Relaxed structures from a DFT study of SiH2(NHtBu)2 adsorbed on Si(111), with one CH3 on each top Si atom

They can include metastable forms and reference structures, such as a clean host or a free molecule. Learned potentials proposed many of the starting structures, and made any amorphous part.

A slab (C20H70N2Si73), relaxed in r2SCAN+rVV10 with the first 36 atoms held:
165
Lattice="13.3149 0 0 -6.6574 11.531 0 0 0 35" pbc="T T F"
H 4.44 0.003 5
H 11.097 0.003 5
H 1.111 1.925 5
H 7.769 1.925 5
H -2.217 3.847 5
H 4.44 3.847 5
H 1.111 5.769 5
H 7.769 5.769 5
H -2.217 7.69 5
H 4.44 7.69 5
H -5.546 9.612 5
H 1.111 9.612 5
Si 4.438 0 6.495
Si 11.096 0 6.495
Si 1.11 1.922 6.495
Si 7.767 1.922 6.495
Si -2.219 3.844 6.495
Si 4.438 3.844 6.495
Si 1.11 5.766 6.495
Si 7.767 5.766 6.495
Si -2.219 7.687 6.495
Si 4.438 7.687 6.495
Si -5.548 9.609 6.495
Si 1.11 9.609 6.495
Si 0 0 7.28
Si 6.657 0 7.28
Si 3.329 1.922 7.28
Si 9.986 1.922 7.28
Si 0 3.844 7.28
Si 6.657 3.844 7.28
Si -3.329 5.766 7.28
Si 3.329 5.766 7.28
Si 0 7.687 7.28
Si 6.657 7.687 7.28
Si -3.329 9.609 7.28
Si 3.329 9.609 7.28
Si -0.001 0 9.628
Si 6.658 0.001 9.63
Si 3.33 1.923 9.628
Si 9.984 1.922 9.628
Si 0 3.845 9.629
Si 6.657 3.845 9.629
Si -3.328 5.765 9.629
Si 3.33 5.768 9.628
Si 0.001 7.689 9.629
Si 6.658 7.688 9.629
Si -3.327 9.607 9.627
Si 3.328 9.609 9.629
Si 8.877 0 10.416
Si -1.111 1.923 10.409
Si 5.549 1.923 10.415
Si 2.221 3.846 10.41
Si 8.876 3.844 10.413
Si -1.109 5.768 10.414
Si 5.548 5.767 10.416
Si -4.438 7.687 10.413
Si 2.219 7.688 10.417
Si -1.109 9.61 10.415
Si 5.547 9.61 10.414
Si -4.437 11.529 10.406
Si 8.877 0 12.768
Si 5.549 1.925 12.765
Si 12.2 1.923 12.757
Si 2.222 3.848 12.758
Si 8.875 3.845 12.763
Si -1.109 5.769 12.764
Si 5.547 5.766 12.766
Si -4.437 7.686 12.764
Si 2.218 7.687 12.768
Si -1.11 9.611 12.766
Si 5.545 9.61 12.764
Si -4.435 11.528 12.752
Si 1.11 1.921 13.524
Si -2.22 3.848 13.549
Si -5.549 9.61 13.546
Si 4.439 0.004 13.552
Si 11.098 0.002 13.557
Si 7.768 1.923 13.557
Si 4.438 3.845 13.56
Si 1.11 5.764 13.558
Si 7.766 5.766 13.555
Si -2.219 7.69 13.56
Si 4.438 7.688 13.557
Si 1.109 9.61 13.558
C 1.125 1.902 15.425
C 4.428 -0.001 15.457
C 11.108 0.012 15.465
C 7.771 1.923 15.463
C 4.439 3.847 15.465
C -2.221 3.852 15.454
C 1.106 5.746 15.464
C 7.768 5.766 15.462
C -2.22 7.69 15.467
C 4.437 7.691 15.463
C -5.541 9.602 15.454
C 1.109 9.609 15.464
H 11.009 1.029 15.849
H 0.361 1.226 15.812
H 2.098 1.571 15.792
H 0.939 2.896 15.836
H 10.276 3.245 15.847
H -1.287 3.447 15.847
H -2.335 4.865 15.844
H 0.281 5.14 15.843
H 6.946 9.01 15.849
H -4.611 9.173 15.831
H -3.052 10.921 15.836
H 4.311 1.007 15.861
H 6.953 1.316 15.856
H 8.707 1.517 15.852
H 7.655 2.935 15.855
H 3.617 3.25 15.865
H 5.371 3.434 15.855
H 4.332 4.861 15.855
H 6.951 5.157 15.853
H 2.034 5.328 15.857
H 8.704 5.362 15.851
H 0.993 6.754 15.867
H 7.65 6.778 15.853
H -3.044 7.091 15.858
H 3.619 7.084 15.855
H -1.289 7.274 15.858
H 5.372 7.286 15.855
H -2.324 8.703 15.86
H 4.321 8.704 15.852
H 0.297 8.993 15.854
H 2.048 9.213 15.854
H -5.633 10.615 15.851
H 0.982 10.62 15.855
H 3.627 10.95 15.866
H -1.301 11.117 15.856
H 5.383 11.129 15.855
H 1.973 0.691 17.832
H -0.483 2.142 17.777
H -3.823 9.955 17.884
H 2.011 3.246 18.068
H 11.125 2.225 18.208
H -0.28 4.626 18.313
C 12.126 2.052 18.607
H -2 4.675 18.735
H 7.106 10.305 18.696
N 2.153 0.865 18.811
H -2.469 10.669 18.773
C -3.45 10.203 18.881
H 12.181 1.032 18.989
C -0.996 4.486 19.126
Si 1.913 2.476 19.34
H -3.341 9.27 19.438
C -4.42 11.152 19.588
C -0.88 3.068 19.703
C -5.797 10.487 19.693
H -0.782 5.231 19.897
N 0.476 2.83 20.222
H 7.581 9.528 20.214
H 6.828 11.134 20.237
H 2.976 2.898 20.286
H 10.419 3.069 20.51
H 3.746 0.4 20.938
C 11.442 2.896 20.85
C -3.897 11.467 20.987
H 0.633 3.336 21.084
H 11.508 1.887 21.261
H 2.083 0.612 21.515
H -3.82 10.548 21.57
H -1.661 3.607 21.653

A slab (C20H70N2Si73), relaxed in r2SCAN+rVV10 with the first 36 atoms held:
165
Lattice="13.3149 0 0 -6.6574 11.531 0 0 0 35" pbc="T T F"
H 4.44 0.003 5
H 11.097 0.003 5
H 1.111 1.925 5
H 7.769 1.925 5
H -2.217 3.847 5
H 4.44 3.847 5
H 1.111 5.769 5
H 7.769 5.769 5
H -2.217 7.69 5
H 4.44 7.69 5
H -5.546 9.612 5
H 1.111 9.612 5
Si 4.438 0 6.495
Si 11.096 0 6.495
Si 1.11 1.922 6.495
Si 7.767 1.922 6.495
Si -2.219 3.844 6.495
Si 4.438 3.844 6.495
Si 1.11 5.766 6.495
Si 7.767 5.766 6.495
Si -2.219 7.687 6.495
Si 4.438 7.687 6.495
Si -5.548 9.609 6.495
Si 1.11 9.609 6.495
Si 0 0 7.28
Si 6.657 0 7.28
Si 3.329 1.922 7.28
Si 9.986 1.922 7.28
Si 0 3.844 7.28
Si 6.657 3.844 7.28
Si -3.329 5.766 7.28
Si 3.329 5.766 7.28
Si 0 7.687 7.28
Si 6.657 7.687 7.28
Si -3.329 9.609 7.28
Si 3.329 9.609 7.28
Si -0.001 0 9.628
Si 6.658 0 9.629
Si 3.329 1.923 9.628
Si 9.985 1.923 9.629
Si 0 3.845 9.629
Si 6.658 3.845 9.629
Si -3.329 5.765 9.628
Si 3.33 5.767 9.629
Si 0 7.687 9.629
Si 6.657 7.687 9.629
Si -3.328 9.608 9.627
Si 3.327 9.61 9.628
Si 2.22 0 10.408
Si 8.876 0.001 10.415
Si -1.11 1.923 10.413
Si 5.549 1.923 10.413
Si 2.22 3.845 10.412
Si 8.877 3.844 10.417
Si -1.11 5.766 10.415
Si 5.548 5.766 10.416
Si -4.438 7.686 10.412
Si 2.22 7.688 10.415
Si -1.109 9.609 10.413
Si 5.545 9.61 10.411
Si 8.876 0 12.766
Si 5.549 1.923 12.762
Si 12.201 1.922 12.762
Si 2.22 3.846 12.761
Si 8.877 3.844 12.768
Si -1.112 5.766 12.766
Si 5.548 5.767 12.768
Si 2.219 7.688 12.765
Si 8.876 7.686 12.76
Si -1.109 9.609 12.763
Si 5.543 9.61 12.759
Si -4.436 11.529 12.755
Si 4.44 0.002 13.55
Si 1.109 1.92 13.537
Si 7.763 9.609 13.54
Si 11.095 0 13.557
Si 7.767 1.922 13.557
Si -2.218 3.844 13.559
Si 4.439 3.844 13.554
Si 1.108 5.767 13.553
Si 7.767 5.767 13.559
Si -2.222 7.689 13.555
Si 4.438 7.689 13.558
Si 1.109 9.61 13.556
C 1.127 1.911 15.444
C 7.75 9.601 15.443
C 11.099 0.001 15.462
C 7.764 1.922 15.463
C -2.212 3.844 15.466
C 4.434 3.833 15.461
C 1.113 5.765 15.458
C 7.769 5.77 15.466
C -2.229 7.697 15.462
C 4.441 7.689 15.465
C 1.107 9.609 15.462
C -2.224 11.526 15.455
H 0.315 1.301 15.845
H 2.072 1.499 15.806
H 1.017 2.923 15.84
H 3.622 3.211 15.84
H 2.062 5.388 15.842
H -2.34 8.714 15.842
H 6.934 8.984 15.823
H -4.631 9.202 15.843
H -5.698 10.608 15.842
H -3.044 10.916 15.835
H 4.314 1.004 15.855
H 10.987 1.014 15.855
H 6.944 1.316 15.853
H 8.698 1.515 15.855
H 7.649 2.935 15.854
H 10.281 3.242 15.859
H -1.28 3.433 15.857
H 5.372 3.436 15.854
H 4.301 4.84 15.862
H -2.322 4.858 15.856
H 0.316 5.134 15.855
H 6.949 5.166 15.858
H 8.704 5.361 15.855
H 0.971 6.773 15.852
H 7.657 6.783 15.857
H -3.054 7.099 15.853
H 3.618 7.089 15.857
H -1.298 7.288 15.86
H 5.373 7.276 15.855
H 4.334 8.702 15.857
H 0.287 9.003 15.852
H 2.042 9.203 15.854
H 0.992 10.621 15.853
H 3.621 10.929 15.856
H -1.292 11.118 15.851
H 5.374 11.125 15.856
H -4.281 10.669 17.819
H 1.465 1.851 17.9
H 2.401 4.031 17.855
H -3.078 9.416 18.13
H 6.479 11.494 18.219
H 7.233 8.945 18.397
H 4.002 2.184 18.581
C -3.658 10.217 18.594
H 8.481 7.734 18.735
N 1.353 1.795 18.902
C 2.051 4.12 18.887
H 1.009 4.443 18.868
H -2.971 10.979 18.963
C 7.893 8.546 19.171
H 2.651 4.89 19.377
Si 0.469 0.45 19.473
C 3.654 2.342 19.605
C 2.184 2.777 19.608
C -4.517 9.656 19.724
H 7.271 8.129 19.967
H 4.292 3.098 20.07
H 3.769 1.405 20.154
N -5.324 10.742 20.302
H -2.997 8.275 20.429
H 12.759 0.838 20.475
C -3.615 9.087 20.817
C 1.694 2.912 21.047
H 0.652 3.237 21.073
H -2.961 9.866 21.214
H -5.741 10.464 21.181
H 1.772 1.959 21.576
H 2.301 3.643 21.582
H -4.213 8.688 21.641

A slab (C20H70N2Si73), relaxed in r2SCAN+rVV10 with the first 36 atoms held:
165
Lattice="13.3149 0 0 -6.6574 11.531 0 0 0 35" pbc="T T F"
H 4.44 0.003 5
H 11.097 0.003 5
H 1.111 1.925 5
H 7.769 1.925 5
H -2.217 3.847 5
H 4.44 3.847 5
H 1.111 5.769 5
H 7.769 5.769 5
H -2.217 7.69 5
H 4.44 7.69 5
H -5.546 9.612 5
H 1.111 9.612 5
Si 4.438 0 6.495
Si 11.096 0 6.495
Si 1.11 1.922 6.495
Si 7.767 1.922 6.495
Si -2.219 3.844 6.495
Si 4.438 3.844 6.495
Si 1.11 5.766 6.495
Si 7.767 5.766 6.495
Si -2.219 7.687 6.495
Si 4.438 7.687 6.495
Si -5.548 9.609 6.495
Si 1.11 9.609 6.495
Si 0 0 7.28
Si 6.657 0 7.28
Si 3.329 1.922 7.28
Si 9.986 1.922 7.28
Si 0 3.844 7.28
Si 6.657 3.844 7.28
Si -3.329 5.766 7.28
Si 3.329 5.766 7.28
Si 0 7.687 7.28
Si 6.657 7.687 7.28
Si -3.329 9.609 7.28
Si 3.329 9.609 7.28
Si 0 0 9.629
Si 6.658 -0.001 9.628
Si 3.329 1.922 9.628
Si 9.985 1.923 9.629
Si -0.001 3.845 9.628
Si 6.658 3.844 9.629
Si -3.33 5.766 9.629
Si 3.33 5.768 9.627
Si 0 7.688 9.629
Si 6.659 7.689 9.628
Si -3.328 9.609 9.629
Si 3.329 9.61 9.629
Si 2.22 0 10.413
Si 8.877 0.001 10.415
Si -1.11 1.922 10.412
Si 5.549 1.921 10.412
Si 2.219 3.846 10.408
Si 8.877 3.845 10.416
Si -1.11 5.767 10.413
Si 5.549 5.768 10.411
Si -4.438 7.688 10.417
Si 2.22 7.689 10.415
Si -1.109 9.61 10.416
Si 5.548 9.609 10.415
Si 8.875 0 12.766
Si 5.55 1.918 12.76
Si 12.203 1.921 12.761
Si 2.22 3.846 12.754
Si 8.875 3.843 12.767
Si -1.111 5.766 12.763
Si 5.549 5.767 12.76
Si -4.439 7.688 12.768
Si 2.219 7.687 12.765
Si -1.11 9.61 12.767
Si 5.548 9.607 12.766
Si -4.436 11.527 12.762
Si 1.112 1.922 13.535
Si 4.442 3.842 13.539
Si 4.439 0.001 13.559
Si 7.767 1.922 13.558
Si -2.219 3.844 13.554
Si 1.108 5.765 13.551
Si 7.766 5.765 13.558
Si -2.219 7.688 13.558
Si 4.438 7.685 13.557
Si -5.548 9.61 13.56
Si 1.109 9.608 13.558
Si 4.438 11.53 13.554
C 1.115 1.947 15.442
C 4.443 3.859 15.44
C 4.437 0.008 15.465
C 7.764 1.922 15.465
C -2.217 3.841 15.461
C 1.108 5.769 15.457
C 7.762 5.766 15.466
C -2.218 7.687 15.464
C 4.44 7.682 15.465
C -5.547 9.619 15.466
C 1.111 9.608 15.464
C 4.445 11.529 15.46
H 12.046 0.389 15.845
H 2.059 2.347 15.819
H 0.302 2.578 15.808
H 10.973 2.827 15.846
H 5.383 4.256 15.827
H 3.637 4.492 15.815
H 2.04 6.183 15.845
H 0.286 6.372 15.848
H 5.371 0.416 15.855
H 3.62 0.616 15.858
H 10.296 0.617 15.858
H 0.982 0.946 15.857
H 7.653 0.908 15.855
H 8.696 2.333 15.856
H 6.941 2.523 15.855
H 4.304 2.858 15.855
H -1.279 4.238 15.852
H 10.284 4.451 15.856
H 1.001 4.758 15.856
H 7.646 4.754 15.858
H 8.695 6.174 15.857
H 6.941 6.372 15.854
H -2.335 6.675 15.855
H 4.336 6.667 15.854
H -1.283 8.093 15.854
H 5.371 8.098 15.856
H -3.037 8.295 15.855
H 3.614 8.278 15.857
H 0.998 8.595 15.855
H 7.652 8.608 15.862
H -4.612 10.027 15.855
H 2.045 10.017 15.854
H 0.291 10.213 15.856
H 6.95 10.227 15.855
H -2.336 10.528 15.86
H 4.318 10.518 15.852
H 12.131 1.924 17.837
H 2.806 4.674 17.839
H 1.143 2.35 17.897
H 3.637 2.096 18.215
H 3.139 6.376 18.167
H 5.257 4.199 18.393
C 2.821 5.435 18.622
H -0.573 4.247 18.676
H 12.585 0.494 18.778
H 5.526 5.913 18.753
C 12.26 1.534 18.851
N 1.256 2.271 18.898
H 1.804 5.552 18.997
C 5.207 4.957 19.178
H 11.286 1.566 19.345
Si 2.865 2.333 19.469
C -0.023 2.367 19.612
C -0.496 3.824 19.681
C 3.782 5.045 19.742
H 5.914 4.68 19.964
H -1.476 3.899 20.159
N 3.367 3.752 20.309
H 0.216 4.423 20.252
H 3.144 1.266 20.465
H 4.034 7.076 20.468
C 3.731 6.098 20.848
H 0.476 0.776 20.997
C 0.146 1.816 21.024
H 3.835 3.568 21.187
H 2.72 6.176 21.251
H -0.801 1.867 21.564
H 0.883 2.398 21.585
H 4.407 5.832 21.665

A slab (C20H70N2Si73), relaxed in r2SCAN+rVV10 with the first 36 atoms held:
165
Lattice="13.3149 0 0 -6.6574 11.531 0 0 0 35" pbc="T T F"
H 4.44 0.003 5
H 11.097 0.003 5
H 1.111 1.925 5
H 7.769 1.925 5
H -2.217 3.847 5
H 4.44 3.847 5
H 1.111 5.769 5
H 7.769 5.769 5
H -2.217 7.69 5
H 4.44 7.69 5
H -5.546 9.612 5
H 1.111 9.612 5
Si 4.438 0 6.495
Si 11.096 0 6.495
Si 1.11 1.922 6.495
Si 7.767 1.922 6.495
Si -2.219 3.844 6.495
Si 4.438 3.844 6.495
Si 1.11 5.766 6.495
Si 7.767 5.766 6.495
Si -2.219 7.687 6.495
Si 4.438 7.687 6.495
Si -5.548 9.609 6.495
Si 1.11 9.609 6.495
Si 0 0 7.28
Si 6.657 0 7.28
Si 3.329 1.922 7.28
Si 9.986 1.922 7.28
Si 0 3.844 7.28
Si 6.657 3.844 7.28
Si -3.329 5.766 7.28
Si 3.329 5.766 7.28
Si 0 7.687 7.28
Si 6.657 7.687 7.28
Si -3.329 9.609 7.28
Si 3.329 9.609 7.28
Si 0 0 9.629
Si 6.659 0 9.629
Si 3.33 1.923 9.627
Si 9.985 1.923 9.628
Si -0.001 3.845 9.628
Si 6.659 3.845 9.63
Si -3.329 5.766 9.629
Si 3.331 5.769 9.627
Si 0.001 7.688 9.629
Si 6.658 7.689 9.63
Si -3.327 9.608 9.628
Si 3.33 9.612 9.629
Si 2.221 -0.001 10.408
Si 8.878 0.002 10.417
Si -1.111 1.923 10.411
Si 5.549 1.923 10.413
Si 2.221 3.848 10.405
Si 8.878 3.845 10.417
Si -1.11 5.767 10.414
Si 5.549 5.767 10.416
Si -4.438 7.688 10.415
Si 2.221 7.69 10.413
Si -1.108 9.61 10.414
Si 5.548 9.61 10.416
Si 8.879 0.002 12.768
Si 5.551 1.921 12.763
Si 12.202 1.923 12.76
Si 8.88 3.845 12.769
Si 2.223 3.851 12.751
Si -1.112 5.766 12.764
Si 5.549 5.767 12.767
Si -4.438 7.689 12.766
Si 2.221 7.69 12.763
Si -1.107 9.609 12.765
Si 5.547 9.61 12.767
Si -4.435 11.529 12.756
Si 1.113 1.927 13.523
Si 4.439 3.842 13.549
Si 1.108 5.769 13.546
Si 4.44 0.001 13.552
Si 11.099 0.002 13.562
Si 7.769 1.924 13.558
Si -2.216 3.844 13.562
Si 7.768 5.767 13.558
Si -2.219 7.689 13.557
Si 4.438 7.688 13.56
Si -5.547 9.612 13.553
Si 1.112 9.611 13.557
C 1.122 1.931 15.423
C 11.101 0.003 15.469
C 7.765 1.927 15.464
C -2.207 3.838 15.468
C 4.415 3.838 15.458
C 1.111 5.781 15.451
C 7.764 5.768 15.464
C -2.221 7.69 15.464
C 4.437 7.684 15.467
C -5.544 9.622 15.458
C 1.114 9.611 15.463
C -2.215 11.528 15.459
H 0.916 0.933 15.813
H 2.097 2.246 15.802
H 0.363 2.605 15.823
H 4.314 2.823 15.847
H 3.573 4.426 15.827
H 2.044 6.196 15.835
H 0.291 6.388 15.84
H -4.607 10.028 15.844
H 6.956 10.235 15.848
H -2.323 10.513 15.847
H 5.375 0.408 15.85
H 12.026 0.427 15.863
H 3.62 0.594 15.855
H 10.271 0.595 15.86
H 7.647 0.916 15.857
H 8.699 2.333 15.856
H 6.945 2.536 15.851
H 11.003 2.824 15.858
H -1.275 4.249 15.86
H 5.331 4.267 15.869
H 10.285 4.436 15.864
H 0.998 4.775 15.859
H 7.633 4.758 15.855
H 8.703 6.161 15.857
H 6.952 6.387 15.852
H -2.332 6.677 15.855
H 4.327 6.67 15.856
H -1.29 8.101 15.856
H 5.37 8.095 15.86
H -3.045 8.292 15.851
H 3.615 8.285 15.86
H 0.997 8.599 15.855
H 7.651 8.614 15.858
H 2.05 10.015 15.851
H 0.297 10.219 15.854
H 4.345 10.519 15.859
H 1.888 0.462 17.762
H 1.706 3.327 17.816
H 3.082 5.328 17.852
H -0.395 1.853 18.07
H -3.776 10.61 18.217
H 6.467 10.69 18.431
C -4.237 11.525 18.594
H 4.138 3.2 18.747
H 1.702 6.055 18.688
N 1.438 3.399 18.788
C 2.64 5.517 18.834
H 3.209 0.672 18.921
H 7.484 9.303 18.856
C 7.043 10.229 19.236
Si 0.283 2.256 19.334
H 3.331 6.152 19.392
C 2.395 4.199 19.568
C 3.723 3.45 19.728
C -5.191 11.195 19.739
H 6.353 9.974 20.044
N 0.855 0.906 20.239
H 3.568 2.524 20.284
H -0.686 2.879 20.268
H 4.457 4.059 20.261
H -3.945 9.614 20.556
C 1.802 4.487 20.945
H 0.855 5.021 20.855
C -4.41 10.548 20.881
H 0.364 0.75 21.109
H -3.629 11.222 21.238
H 1.628 3.562 21.5
H 2.494 5.1 21.525
H -5.073 10.318 21.719
